Relaxed structures: I-42d AgGaS2(101) on F-43m InP(100)

2 cells of AgGaS2(101) on 4 of InP(100), with [010] along [001]; the film is strained by +2.6% and −0.2% in the plane and −1.5% along its normal. The learned potential PET-MAD placed the film on the substrate, for up to three pairs of terminations. DFT then relaxed up to 6 Å on each side of the interface, with the rest of the substrate held and the rest of the film rigid, and the same atoms of each slab alone.

The interface (20 Ag, 20 Ga, 32 In, 32 P and 40 S atoms), relaxed in r2SCAN+rVV10:
144
Lattice="4.162 4.162 0 -8.3241 8.3241 0 0 0 60.48" pbc="T T F"
In -0.001 0.005 6.888
In -4.163 4.167 6.888
P 0.001 2.387 7.095
P 0.001 5.946 7.093
P -4.161 6.549 7.095
P -4.161 10.108 7.093
In -2.08 6.242 8.648
In 2.078 6.243 8.649
In -6.242 10.404 8.648
In -2.084 10.405 8.649
P -2.088 4.161 10.136
P 2.088 4.16 10.136
P -6.25 8.323 10.136
P -2.074 8.322 10.136
In 0 0 11.6
In -4.162 4.162 11.6
In 0 4.162 11.6
In -4.162 8.324 11.6
P 0 2.081 13.071
P -4.162 6.243 13.071
P 0 6.243 13.071
P -4.162 10.405 13.071
In -2.081 2.081 14.543
In 2.081 2.081 14.543
In -6.243 6.243 14.543
In -2.081 6.243 14.543
P -2.081 4.162 16.014
P 2.081 4.162 16.014
P -6.243 8.324 16.014
P -2.081 8.324 16.014
In 0 0 17.485
In -4.162 4.162 17.485
In 0 4.162 17.485
In -4.162 8.324 17.485
P 0 2.081 18.957
P -4.162 6.243 18.957
P 0 6.243 18.957
P -4.162 10.405 18.957
In -2.081 2.081 20.429
In 2.081 2.081 20.429
In -6.243 6.243 20.429
In -2.081 6.243 20.429
P -2.081 4.162 21.9
P 2.081 4.162 21.9
P -6.243 8.324 21.9
P -2.081 8.324 21.9
In 0 0 23.372
In -4.162 4.162 23.372
In 0 4.162 23.372
In -4.162 8.324 23.372
P -0.023 2.087 24.832
P -4.132 6.245 24.85
P -4.213 10.383 24.813
P 0.091 6.261 24.864
In -2.114 10.398 26.231
In 2.032 2.07 26.308
In -2.007 6.304 26.287
In -2.007 2.131 26.431
P -6.603 8.253 27.713
P 2.274 4.097 27.831
P -2.025 8.376 27.828
P -2.092 4.31 27.859
In -4.356 8.303 28.604
In 0.133 4.504 28.966
Ag -0.033 8.277 29.125
Ag -4.211 12.289 29.453
S 1.122 6.437 30.426
S -4.566 9.306 30.828
Ag -2.203 8.336 31.066
Ag -0.688 2.412 31.222
S -2.029 5.927 31.768
S -8.121 8.398 31.919
Ga -5.854 8.225 32.316
Ga 0.141 5.993 32.398
S -5.52 5.969 32.694
S 0.714 3.78 32.775
Ga 2.883 3.372 33.476
Ga -3.44 5.488 33.48
S 0.875 7.411 34.011
S -5.279 9.522 34.115
Ag -0.787 2.943 34.632
Ag -2.777 9.221 34.588
S 3.271 4.647 35.337
S -2.972 6.729 35.337
Ag -0.507 6.652 35.977
Ag -6.75 8.733 35.977
S -0.16 4.246 36.749
S -2.24 10.489 36.749
Ga 2.081 4.08 37.197
Ga -4.162 6.161 37.197
S -3.736 4.001 37.808
S -5.817 10.244 37.808
Ga -1.575 3.573 38.412
Ga -3.656 9.816 38.412
S 2.751 5.497 38.863
S -3.491 7.578 38.863
Ag -1.089 7.231 39.636
Ag -7.333 9.312 39.636
S -1.006 4.763 40.272
S -3.087 11.006 40.272
Ag 1.459 4.687 40.913
Ag -4.784 6.768 40.913
S 1.806 2.28 41.684
S -0.275 8.523 41.684
Ga -2.196 4.195 42.133
Ga -4.277 10.438 42.133
S -1.77 2.035 42.743
S -3.851 8.278 42.743
Ga 0.391 1.607 43.347
Ga -1.69 7.85 43.347
S -1.526 5.612 43.798
S -3.607 11.855 43.798
Ag 0.876 5.265 44.572
Ag -5.367 7.346 44.572
S 0.96 2.797 45.208
S -1.121 9.04 45.208
Ag -2.818 4.802 45.848
Ag -4.899 11.045 45.848
S 1.691 6.557 46.619
S -4.552 8.638 46.619
Ga -0.23 2.23 47.068
Ga -2.311 8.473 47.068
S -1.885 6.312 47.679
S -8.129 8.393 47.679
Ga 0.275 5.885 48.282
Ga -5.968 7.965 48.282
S 0.44 3.646 48.733
S -1.641 9.889 48.733
Ag 2.849 3.309 49.559
Ag -3.394 5.389 49.559
S 0.821 7.066 50.14
S -5.422 9.147 50.14
Ag -0.892 3.022 50.829
Ag -2.973 9.265 50.829
S -0.49 0.576 51.531
S -2.571 6.819 51.531
Ga -0.308 6.49 52.063
Ga -6.551 8.571 52.063
Ga 2.072 3.606 52.6
Ga -4.171 5.687 52.6
S -0.005 4.364 52.8
S -6.248 6.445 52.8
S -3.76 3.794 53.61
S -5.841 10.037 53.61

The strained slab of I-42d AgGaS2(101) alone (20 Ag, 20 Ga and 40 S atoms), relaxed in r2SCAN+rVV10:
80
Lattice="4.162 4.162 0 -8.3241 8.3241 0 0 0 38.4" pbc="T T F"
S 1.24 6.315 7.474
S -5.003 8.396 7.475
Ag -2.556 4.437 7.874
Ag -4.637 10.68 7.875
Ag -0.755 2.422 8.728
Ag -2.836 8.665 8.729
S -2.011 6.31 9.2
S -8.254 8.391 9.2
Ga 0.291 6.066 9.476
Ga -5.951 8.147 9.477
S 0.65 3.886 10.157
S -5.593 5.968 10.157
Ga 2.793 3.423 10.816
Ga -3.45 5.504 10.816
S 0.864 7.432 11.255
S -5.379 9.514 11.255
Ag -0.863 2.96 11.983
Ag -2.945 9.203 11.984
S 3.322 4.649 12.659
S -2.921 6.73 12.659
Ag -0.456 6.654 13.3
Ag -6.699 8.735 13.3
S -0.109 4.248 14.071
S -2.19 10.491 14.071
Ga 2.132 4.082 14.52
Ga -4.111 6.163 14.52
S -3.686 4.003 15.13
S -5.766 10.246 15.13
Ga -1.524 3.575 15.734
Ga -3.606 9.818 15.734
S 2.802 5.499 16.185
S -3.441 7.58 16.185
Ag -1.039 7.232 16.959
Ag -7.282 9.313 16.959
S -0.956 4.764 17.595
S -3.036 11.007 17.595
Ag 1.51 4.688 18.235
Ag -4.733 6.769 18.235
S 1.857 2.282 19.006
S -0.224 8.525 19.006
Ga -2.146 4.197 19.455
Ga -4.227 10.44 19.455
S -1.72 2.037 20.066
S -3.801 8.28 20.066
Ga 0.441 1.609 20.669
Ga -1.64 7.852 20.669
S -1.475 5.614 21.12
S -3.556 11.857 21.12
Ag 0.927 5.266 21.894
Ag -5.316 7.347 21.894
S 1.01 2.799 22.53
S -1.071 9.041 22.53
Ag -2.767 4.804 23.17
Ag -4.848 11.047 23.17
S 1.742 6.559 23.942
S -4.501 8.64 23.942
Ga -0.18 2.231 24.39
Ga -2.261 8.474 24.39
S -1.835 6.314 25.001
S -8.078 8.395 25.001
Ga 0.326 5.886 25.605
Ga -5.917 7.967 25.605
S 0.491 3.648 26.055
S -1.59 9.891 26.055
Ag 2.9 3.31 26.882
Ag -3.343 5.391 26.882
S 0.872 7.067 27.462
S -5.371 9.149 27.462
Ag -0.841 3.024 28.151
Ag -2.922 9.267 28.151
S -0.439 0.578 28.853
S -2.52 6.821 28.853
Ga -0.258 6.492 29.385
Ga -6.501 8.573 29.385
Ga 2.123 3.608 29.923
Ga -4.12 5.689 29.923
S 0.045 4.366 30.122
S -6.198 6.447 30.122
S -3.709 3.796 30.932
S -5.79 10.039 30.932

The interface (20 Ag, 20 Ga, 32 In, 32 P and 40 S atoms), relaxed in r2SCAN+rVV10:
144
Lattice="4.162 4.162 0 -8.3241 8.3241 0 0 0 60.48" pbc="T T F"
In -0.001 0.005 7.018
In -4.163 4.167 7.018
P 0.001 2.387 7.226
P 0.001 5.946 7.224
P -4.161 6.549 7.226
P -4.161 10.108 7.224
In -2.08 6.242 8.778
In 2.078 6.243 8.78
In -6.242 10.404 8.778
In -2.084 10.405 8.78
P -2.088 4.161 10.267
P 2.088 4.16 10.267
P -6.25 8.323 10.267
P -2.074 8.322 10.267
In 0 0 11.73
In -4.162 4.162 11.73
In 0 4.162 11.73
In -4.162 8.324 11.73
P 0 2.081 13.202
P -4.162 6.243 13.202
P 0 6.243 13.202
P -4.162 10.405 13.202
In -2.081 2.081 14.673
In 2.081 2.081 14.673
In -6.243 6.243 14.673
In -2.081 6.243 14.673
P -2.081 4.162 16.145
P 2.081 4.162 16.145
P -6.243 8.324 16.145
P -2.081 8.324 16.145
In 0 0 17.616
In -4.162 4.162 17.616
In 0 4.162 17.616
In -4.162 8.324 17.616
P 0 2.081 19.088
P -4.162 6.243 19.088
P 0 6.243 19.088
P -4.162 10.405 19.088
In -2.081 2.081 20.559
In 2.081 2.081 20.559
In -6.243 6.243 20.559
In -2.081 6.243 20.559
P -2.081 4.162 22.031
P 2.081 4.162 22.031
P -6.243 8.324 22.031
P -2.081 8.324 22.031
In 0 0 23.502
In -4.162 4.162 23.502
In 0 4.162 23.502
In -4.162 8.324 23.502
P -0.097 2.109 24.914
P -4.082 6.214 24.991
P -0.071 6.258 25.035
P -4.045 10.389 24.955
In -6.26 10.376 26.192
In -2.13 2.179 26.457
In -6.104 6.192 26.514
In -2.11 6.276 26.628
P 2.203 4.141 27.65
P -6.217 8.39 27.701
P -2.495 8.346 28.084
P -2.037 4.141 28.165
Ga -4.071 12.178 28.77
In 0.283 3.91 29.226
In -4.621 9.63 29.483
S -1.468 8.232 29.955
Ga -3.329 3.765 30.112
S 0.466 1.58 30.201
S -5.009 7.604 30.888
S 0.98 5.724 30.957
Ga -2.994 7.25 31.661
Ga 3.13 5.135 31.807
S -2.699 4.995 31.943
S -5.036 11.284 32.038
Ag -6.77 6.998 32.669
Ag -0.362 4.78 32.972
S -2.397 8.546 33.436
S -0.382 2.323 33.498
Ag -4.094 4.402 34.036
Ag 2.149 2.161 34.111
S -5.853 8.084 34.845
S 0.388 6.142 34.911
Ga -1.536 1.746 35.331
Ga -3.617 7.989 35.331
S 3.052 3.748 35.941
S -3.191 5.829 35.941
Ga -1.03 5.401 36.545
Ga -7.273 7.482 36.545
S -0.865 3.162 36.996
S -2.946 9.405 36.996
Ag 1.537 2.815 37.77
Ag -4.706 4.896 37.77
S -0.461 6.59 38.406
S -6.704 8.671 38.406
Ag -2.158 2.352 39.046
Ag -4.239 8.595 39.046
S 2.352 4.108 39.817
S -3.891 6.189 39.817
Ga -1.651 6.023 40.266
Ga -7.894 8.104 40.266
S -1.225 3.863 40.877
S -3.306 10.106 40.877
Ga 0.936 3.435 41.48
Ga -5.307 5.516 41.48
S 1.101 1.196 41.931
S -0.98 7.439 41.931
Ag -2.74 2.93 42.705
Ag -4.821 9.173 42.705
S 1.505 4.624 43.341
S -4.738 6.705 43.341
Ag -0.192 0.386 43.981
Ag -2.273 6.629 43.981
S -1.925 4.223 44.753
S -4.006 10.466 44.753
Ga 0.315 4.057 45.201
Ga -5.928 6.138 45.201
S 0.741 1.897 45.812
S -1.34 8.14 45.812
Ga -3.341 3.55 46.416
Ga -5.422 9.793 46.416
S 0.986 5.474 46.867
S -5.257 7.555 46.867
Ag -0.774 0.964 47.64
Ag -2.855 7.207 47.64
S -2.772 4.739 48.276
S -4.853 10.982 48.276
Ag -0.305 4.709 48.946
Ag -6.548 6.79 48.946
S 0.008 2.284 49.683
S -2.073 8.527 49.683
Ga -4 4.21 50.118
Ga -6.081 10.453 50.118
S 0.625 6.225 50.775
S -5.618 8.306 50.775
Ga -1.363 1.705 51.461
Ga -3.444 7.949 51.461
S 3.055 3.566 51.737
S -3.188 5.647 51.737
Ag -0.837 4.794 52.189
Ag -2.918 11.037 52.189
Ag 1.172 2.975 53.027
Ag -0.909 9.218 53.027
S -1.105 2.644 53.47
S -3.187 8.887 53.47

The strained slab of I-42d AgGaS2(101) alone (20 Ag, 20 Ga and 40 S atoms), relaxed in r2SCAN+rVV10:
80
Lattice="4.162 4.162 0 -8.3241 8.3241 0 0 0 38.4" pbc="T T F"
S 0.547 1.88 7.468
S -1.534 8.123 7.468
S 1.118 5.632 8.274
S -5.125 7.713 8.274
Ga 0.358 7.71 8.476
Ga -5.885 9.79 8.476
Ga -0.92 1.166 9.012
Ga -3.001 7.409 9.012
S -2.67 5.147 9.542
S -4.751 11.39 9.542
Ag -0.221 4.74 10.246
Ag -6.464 6.822 10.246
S -0.349 2.295 10.938
S -2.43 8.538 10.938
Ag 2.14 2.254 11.51
Ag -4.103 4.335 11.51
S 0.392 6.085 12.335
S -5.851 8.165 12.335
Ga -1.536 1.752 12.793
Ga -3.617 7.995 12.793
S 3.052 3.754 13.404
S -3.191 5.835 13.404
Ga -1.03 5.407 14.007
Ga -7.273 7.488 14.007
S -0.865 3.169 14.458
S -2.946 9.412 14.458
Ag 1.537 2.822 15.232
Ag -4.706 4.902 15.232
S -0.461 6.597 15.868
S -6.704 8.678 15.868
Ag -2.157 2.359 16.508
Ag -4.238 8.602 16.508
S 2.352 4.114 17.28
S -3.891 6.195 17.28
Ga -1.651 6.03 17.728
Ga -7.894 8.111 17.728
S -1.225 3.869 18.339
S -3.306 10.112 18.339
Ga 0.936 3.441 18.943
Ga -5.307 5.522 18.943
S 1.101 1.203 19.393
S -0.98 7.446 19.393
Ag -2.74 2.937 20.167
Ag -4.821 9.18 20.167
S 1.505 4.631 20.803
S -4.738 6.712 20.803
Ag -0.192 0.393 21.443
Ag -2.273 6.636 21.443
S -1.925 4.229 22.215
S -4.006 10.472 22.215
Ga 0.315 4.064 22.663
Ga -5.928 6.145 22.663
S 0.741 1.904 23.274
S -1.34 8.146 23.274
Ga -3.341 3.557 23.878
Ga -5.422 9.8 23.878
S 0.986 5.48 24.329
S -5.257 7.561 24.329
Ag -0.774 0.971 25.102
Ag -2.855 7.214 25.102
S -2.772 4.746 25.738
S -4.853 10.989 25.738
Ag -0.305 4.715 26.408
Ag -6.547 6.796 26.408
S 0.008 2.291 27.145
S -2.073 8.534 27.145
Ga -3.999 4.217 27.58
Ga -6.08 10.46 27.58
S 0.625 6.232 28.237
S -5.618 8.313 28.237
Ga -1.362 1.712 28.923
Ga -3.443 7.955 28.923
S 3.056 3.573 29.199
S -3.187 5.654 29.199
Ag -0.837 4.8 29.651
Ag -2.918 11.043 29.651
Ag 1.173 2.982 30.489
Ag -0.908 9.225 30.489
S -1.105 2.651 30.932
S -3.186 8.894 30.932

The interface (20 Ag, 20 Ga, 32 In, 32 P and 40 S atoms), relaxed in r2SCAN+rVV10:
144
Lattice="4.162 4.162 0 -8.3241 8.3241 0 0 0 61.44" pbc="T T F"
P 0.004 6.188 6.683
P -4.158 10.35 6.683
In -1.606 6.25 8.505
In 1.603 6.253 8.515
In -5.768 10.412 8.505
In -2.56 10.415 8.515
P -2.086 4.17 9.916
P 2.081 4.167 9.913
P -6.248 8.332 9.916
P -2.081 8.329 9.913
In -0.003 0.025 11.412
In -0.002 4.137 11.408
In -4.165 4.187 11.412
In -4.164 8.3 11.408
P 0 2.081 12.876
P -4.162 6.243 12.876
P 0 6.243 12.876
P -4.162 10.405 12.876
In -2.081 2.081 14.348
In 2.081 2.081 14.348
In -6.243 6.243 14.348
In -2.081 6.243 14.348
P -2.081 4.162 15.819
P 2.081 4.162 15.819
P -6.243 8.324 15.819
P -2.081 8.324 15.819
In 0 0 17.291
In -4.162 4.162 17.291
In 0 4.162 17.291
In -4.162 8.324 17.291
P 0 2.081 18.762
P -4.162 6.243 18.762
P 0 6.243 18.762
P -4.162 10.405 18.762
In -2.081 2.081 20.234
In 2.081 2.081 20.234
In -6.243 6.243 20.234
In -2.081 6.243 20.234
P -2.081 4.162 21.705
P 2.081 4.162 21.705
P -6.243 8.324 21.705
P -2.081 8.324 21.705
In 0 0 23.177
In -4.162 4.162 23.177
In 0 4.162 23.177
In -4.162 8.324 23.177
P 0 2.081 24.648
P -4.162 6.243 24.648
P 0 6.243 24.648
P -4.162 10.405 24.648
In -2.051 2.074 26.052
In -2.108 6.254 26.112
In -6.231 10.378 26.173
In -2.098 10.418 26.172
P -2.111 4.11 27.474
P 2.15 4.206 27.575
P -2.103 8.31 27.612
P -6.3 8.324 27.765
In -0.023 4.662 28.826
In -4.149 7.774 29.049
In 0.033 7.881 29.042
In -0.107 0.334 29.261
P 0.253 2.655 30.446
P -3.708 5.779 30.44
Ag -1.286 6.053 30.867
S -3.552 9.163 31.343
S -1.595 3.116 31.351
Ag -7.224 7.325 31.513
Ag 2.359 3.156 31.611
Ag -1.094 9.19 32.186
S -0.327 6.817 33.081
S -6.579 9.022 33.117
Ga -2.201 2.422 33.439
Ga -4.346 8.63 33.431
S 2.386 4.368 33.888
S -3.921 6.491 34.073
Ga -1.764 6.042 34.672
Ga -7.987 8.138 34.687
S -1.532 3.801 35.135
S -3.641 10.059 35.088
Ag 0.929 3.51 35.818
Ag -5.409 5.547 35.889
S 0.884 1.017 36.527
S -1.197 7.26 36.527
Ag -2.894 3.022 37.167
Ag -4.975 9.265 37.167
S 1.616 4.777 37.939
S -4.627 6.858 37.939
Ga -0.306 0.449 38.387
Ga -2.387 6.692 38.387
S -1.961 4.532 38.998
S -4.042 10.775 38.998
Ga 0.2 4.104 39.602
Ga -6.043 6.185 39.602
S 0.365 1.866 40.053
S -1.716 8.109 40.053
Ag -3.476 3.6 40.826
Ag -5.557 9.843 40.826
S 0.769 5.294 41.462
S -5.474 7.375 41.462
Ag -0.928 1.056 42.103
Ag -3.009 7.299 42.103
S -2.661 4.892 42.874
S -4.742 11.135 42.874
Ga -0.421 4.727 43.323
Ga -6.664 6.808 43.323
S 0.005 2.567 43.933
S -2.076 8.809 43.933
Ga -4.077 4.22 44.537
Ga -6.158 10.463 44.537
S 0.25 6.143 44.988
S -5.994 8.224 44.988
Ag -1.51 1.634 45.762
Ag -3.591 7.877 45.762
S 2.735 3.328 46.398
S -3.508 5.409 46.398
Ag -1.043 5.333 47.038
Ag -7.286 7.414 47.038
S -0.696 2.926 47.809
S -2.777 9.169 47.809
Ga 1.545 2.761 48.258
Ga -4.698 4.842 48.258
S -0.11 6.844 48.868
S -6.353 8.925 48.868
Ga -2.111 2.254 49.472
Ga -4.192 8.497 49.472
S 2.215 4.177 49.923
S -4.028 6.258 49.923
Ag -1.618 5.921 50.749
Ag -7.862 8.002 50.749
S -1.565 3.435 51.33
S -3.647 9.678 51.33
Ag 0.884 3.553 52.019
Ag -5.359 5.634 52.019
S -0.796 7.35 52.721
S -7.039 9.431 52.721
Ga -2.695 2.859 53.253
Ga -4.776 9.102 53.253
Ga 3.847 4.137 53.79
Ga -2.396 6.218 53.79
S 1.77 4.896 53.99
S -4.473 6.976 53.99
S -1.985 4.325 54.8
S -4.066 10.568 54.8
